Relaxed structures from a DFT study of the reaction SiH2Cl2(g) → SiH2Cl* + Cl* (dissociative adsorption; SiH2Cl goes to the C atom and Cl to the Si atom) at two bonded surface atoms (bare Si and bare C) on otherwise H-covered 4H-SiC(11-20)

They can include metastable forms and reference structures, such as a clean host or a free molecule. Learned potentials proposed many of the starting structures, and made any amorphous part.

A slab (C40Cl2H32Si41), relaxed in r2SCAN+rVV10 with the first 32 atoms held:
115
Lattice="10.6518 0 0 0 10.0684 0 0 0 25" pbc="T T F"
H 0.185 2.021 6
H 5.511 2.021 6
H 3.736 4.538 6
H 9.062 4.538 6
H 1.59 7.055 6
H 6.916 7.055 6
H 3.365 9.572 6
H 8.691 9.572 6
H 3.172 2.25 6.335
H 8.498 2.25 6.335
H 1.397 4.767 6.335
H 6.723 4.767 6.335
H 3.929 7.284 6.335
H 9.255 7.284 6.335
H 0.379 9.801 6.335
H 5.704 9.801 6.335
Si 2.663 0 7.217
Si 7.989 0 7.217
C 2.663 1.89 7.217
C 7.989 1.89 7.217
Si 0.888 2.517 7.217
Si 6.213 2.517 7.217
C 0.888 4.407 7.217
C 6.213 4.407 7.217
Si 4.438 5.034 7.217
Si 9.764 5.034 7.217
C 4.438 6.924 7.217
C 9.764 6.924 7.217
Si 0.888 7.551 7.217
Si 6.213 7.551 7.217
C 0.888 9.441 7.217
C 6.213 9.441 7.217
Si 5.318 0.004 8.74
Si 10.641 0.004 8.738
C 5.325 1.895 8.742
C 10.651 1.895 8.743
Si 3.556 2.516 8.739
Si 8.88 2.521 8.74
C 3.551 4.399 8.746
C 8.882 4.402 8.744
Si 1.78 5.038 8.741
Si 7.113 5.037 8.738
C 1.776 6.929 8.744
C 7.102 6.929 8.743
Si 3.546 7.556 8.736
Si 8.871 7.555 8.74
C 3.546 9.436 8.745
C 8.872 9.436 8.745
Si 2.654 0.002 10.276
Si 7.983 0.004 10.281
C 2.661 1.894 10.274
C 7.99 1.896 10.276
Si 0.887 2.519 10.28
Si 6.217 2.524 10.279
C 0.889 4.407 10.276
C 6.232 4.412 10.27
Si 4.46 5.036 10.259
Si 9.763 5.036 10.283
C 4.437 6.927 10.273
C 9.761 6.929 10.277
Si 0.879 7.555 10.277
Si 6.216 7.554 10.283
C 0.88 9.44 10.275
C 6.209 9.439 10.274
Si 5.32 0.006 11.809
Si 10.64 0.003 11.813
C 5.325 1.885 11.811
C 10.648 1.892 11.818
Si 3.563 2.504 11.807
Si 8.877 2.525 11.816
C 3.528 4.393 11.824
C 8.884 4.403 11.821
Si 1.766 5.043 11.814
C 1.773 6.928 11.815
C 7.104 6.931 11.822
Si 3.535 7.565 11.796
Si 8.87 7.557 11.815
C 3.546 9.438 11.814
C 8.872 9.44 11.82
Si 7.112 5.035 11.857
Si 4.636 5.098 13.108
Si 2.653 0.008 13.339
Si 7.974 0.024 13.341
C 2.644 1.882 13.315
C 7.962 1.893 13.322
Si 0.891 2.524 13.34
Si 6.224 2.584 13.327
C 0.863 4.388 13.319
C 6.216 4.4 13.321
C 4.461 6.915 13.298
C 9.779 6.918 13.326
Si 0.876 7.558 13.339
C 0.909 9.419 13.316
C 6.23 9.425 13.314
Si 9.757 5.043 13.357
Si 6.23 7.564 13.357
H 3.159 2.232 14.216
H 8.469 2.27 14.217
H 1.372 4.741 14.227
H 3.936 7.209 14.213
H 9.269 7.292 14.221
H 0.394 9.768 14.221
H 5.718 9.782 14.218
H 0.208 2.054 14.582
H 5.501 2.089 14.552
H 9.096 4.572 14.603
H 1.578 7.089 14.574
H 6.893 7.121 14.613
H 3.343 9.61 14.579
H 8.661 9.624 14.581
H 3.759 4.481 14.728
Si 4.24 4.4 16.165
H 5.623 3.936 16.265
Cl 4.04 6.274 16.918
Cl 2.933 3.116 17.052

A slab (C40Cl2H32Si41), relaxed in r2SCAN+rVV10 with the first 32 atoms held:
115
Lattice="10.6518 0 0 0 10.0684 0 0 0 25" pbc="T T F"
H 0.185 2.021 6
H 5.511 2.021 6
H 3.736 4.538 6
H 9.062 4.538 6
H 1.59 7.055 6
H 6.916 7.055 6
H 3.365 9.572 6
H 8.691 9.572 6
H 3.172 2.25 6.335
H 8.498 2.25 6.335
H 1.397 4.767 6.335
H 6.723 4.767 6.335
H 3.929 7.284 6.335
H 9.255 7.284 6.335
H 0.379 9.801 6.335
H 5.704 9.801 6.335
Si 2.663 0 7.217
Si 7.989 0 7.217
C 2.663 1.89 7.217
C 7.989 1.89 7.217
Si 0.888 2.517 7.217
Si 6.213 2.517 7.217
C 0.888 4.407 7.217
C 6.213 4.407 7.217
Si 4.438 5.034 7.217
Si 9.764 5.034 7.217
C 4.438 6.924 7.217
C 9.764 6.924 7.217
Si 0.888 7.551 7.217
Si 6.213 7.551 7.217
C 0.888 9.441 7.217
C 6.213 9.441 7.217
Si 5.318 0.004 8.74
Si 10.641 0.004 8.738
C 5.325 1.895 8.743
C 10.651 1.895 8.743
Si 3.556 2.516 8.739
Si 8.879 2.521 8.741
C 3.55 4.399 8.746
C 8.882 4.402 8.744
Si 1.78 5.038 8.741
Si 7.112 5.037 8.737
C 1.776 6.929 8.744
C 7.102 6.929 8.743
Si 3.546 7.556 8.737
Si 8.871 7.555 8.739
C 3.546 9.436 8.745
C 8.871 9.436 8.745
Si 2.655 0.002 10.277
Si 7.983 0.004 10.281
C 2.662 1.894 10.274
C 7.99 1.895 10.276
Si 0.888 2.519 10.28
Si 6.217 2.523 10.281
C 0.888 4.407 10.275
C 6.231 4.411 10.268
Si 4.46 5.035 10.259
Si 9.762 5.036 10.282
C 4.437 6.927 10.275
C 9.761 6.929 10.277
Si 0.879 7.555 10.276
Si 6.216 7.554 10.283
C 0.881 9.441 10.275
C 6.209 9.439 10.274
Si 5.321 0.006 11.81
Si 10.64 0.004 11.812
C 5.325 1.885 11.813
C 10.649 1.892 11.817
Si 3.563 2.504 11.808
Si 8.876 2.525 11.816
C 3.527 4.393 11.825
C 8.882 4.403 11.82
Si 1.766 5.042 11.813
C 1.773 6.927 11.816
C 7.104 6.931 11.821
Si 3.536 7.566 11.798
Si 8.87 7.557 11.814
C 3.546 9.438 11.816
C 8.872 9.44 11.82
Si 7.109 5.034 11.855
Si 4.639 5.096 13.108
Si 2.653 0.01 13.339
Si 7.974 0.026 13.341
C 2.644 1.883 13.317
C 7.964 1.893 13.321
Si 0.89 2.523 13.339
Si 6.223 2.582 13.336
C 0.859 4.387 13.316
C 6.215 4.397 13.314
C 4.463 6.915 13.304
C 9.778 6.918 13.325
Si 0.873 7.559 13.336
C 0.908 9.42 13.316
C 6.231 9.425 13.314
Si 9.753 5.042 13.356
Si 6.233 7.564 13.357
H 3.166 2.236 14.214
H 8.468 2.269 14.218
H 1.364 4.745 14.225
H 3.937 7.219 14.216
H 9.267 7.293 14.22
H 0.392 9.769 14.22
H 5.72 9.784 14.218
H 0.204 2.053 14.579
H 5.511 2.085 14.561
H 9.095 4.573 14.604
H 1.574 7.09 14.574
H 6.897 7.121 14.612
H 3.341 9.611 14.579
H 8.662 9.623 14.58
H 3.738 4.485 14.749
Si 3.67 4.691 16.247
H 3.097 6.017 16.525
Cl 2.442 3.231 16.94
Cl 5.541 4.544 16.977

A slab (C40Cl2H32Si41), relaxed in r2SCAN+rVV10 with the first 32 atoms held:
115
Lattice="10.6518 0 0 0 10.0684 0 0 0 25" pbc="T T F"
H 0.185 2.021 6
H 5.511 2.021 6
H 3.736 4.538 6
H 9.062 4.538 6
H 1.59 7.055 6
H 6.916 7.055 6
H 3.365 9.572 6
H 8.691 9.572 6
H 3.172 2.25 6.335
H 8.498 2.25 6.335
H 1.397 4.767 6.335
H 6.723 4.767 6.335
H 3.929 7.284 6.335
H 9.255 7.284 6.335
H 0.379 9.801 6.335
H 5.704 9.801 6.335
Si 2.663 0 7.217
Si 7.989 0 7.217
C 2.663 1.89 7.217
C 7.989 1.89 7.217
Si 0.888 2.517 7.217
Si 6.213 2.517 7.217
C 0.888 4.407 7.217
C 6.213 4.407 7.217
Si 4.438 5.034 7.217
Si 9.764 5.034 7.217
C 4.438 6.924 7.217
C 9.764 6.924 7.217
Si 0.888 7.551 7.217
Si 6.213 7.551 7.217
C 0.888 9.441 7.217
C 6.213 9.441 7.217
Si 5.318 0.004 8.74
Si 10.641 0.004 8.738
C -0.001 1.895 8.743
C 5.325 1.895 8.742
Si 3.556 2.516 8.739
Si 8.88 2.521 8.74
C 3.55 4.398 8.746
C 8.882 4.402 8.744
Si 1.779 5.038 8.741
Si 7.113 5.037 8.739
C 1.776 6.929 8.744
C 7.102 6.929 8.743
Si 3.546 7.556 8.736
Si 8.871 7.555 8.74
C 3.546 9.436 8.745
C 8.872 9.436 8.745
Si 2.654 0.002 10.276
Si 7.983 0.004 10.28
C 2.661 1.894 10.274
C 7.99 1.896 10.276
Si 0.887 2.519 10.28
Si 6.217 2.524 10.28
C 0.888 4.407 10.276
C 6.231 4.412 10.271
Si 4.46 5.036 10.259
Si 9.762 5.036 10.283
C 4.438 6.927 10.272
C 9.76 6.929 10.277
Si 0.879 7.555 10.277
Si 6.216 7.553 10.283
C 0.88 9.44 10.275
C 6.209 9.438 10.274
Si 5.321 0.006 11.809
Si 10.64 0.003 11.812
C 5.325 1.886 11.811
C 10.649 1.892 11.818
Si 3.563 2.505 11.807
Si 8.877 2.525 11.816
C 3.528 4.393 11.824
C 8.883 4.403 11.822
Si 1.766 5.043 11.814
C 1.774 6.928 11.815
C 7.104 6.931 11.822
Si 3.535 7.566 11.795
Si 8.87 7.557 11.815
C 3.547 9.439 11.814
C 8.872 9.44 11.82
Si 7.111 5.034 11.859
Si 4.636 5.099 13.11
Si 2.653 0.009 13.338
Si 7.974 0.025 13.341
C 2.645 1.882 13.317
C 7.963 1.893 13.321
Si 0.891 2.524 13.339
Si 6.224 2.582 13.329
C 0.863 4.388 13.319
C 6.213 4.398 13.325
C 4.462 6.916 13.297
C 9.779 6.918 13.326
Si 0.876 7.559 13.339
C 0.909 9.42 13.316
C 6.23 9.425 13.314
Si 9.758 5.042 13.357
Si 6.23 7.564 13.357
H 3.16 2.235 14.217
H 8.469 2.271 14.218
H 1.371 4.74 14.228
H 3.937 7.214 14.21
H 9.269 7.292 14.221
H 0.394 9.769 14.221
H 5.719 9.783 14.217
H 5.502 2.077 14.549
H 0.209 2.056 14.583
H 9.098 4.572 14.604
H 1.579 7.09 14.575
H 6.893 7.122 14.612
H 3.343 9.609 14.578
H 8.661 9.624 14.581
H 3.74 4.505 14.735
Si 4.171 4.43 16.186
H 5.496 3.827 16.341
Cl 4.145 6.333 16.887
Cl 2.715 3.31 17.064
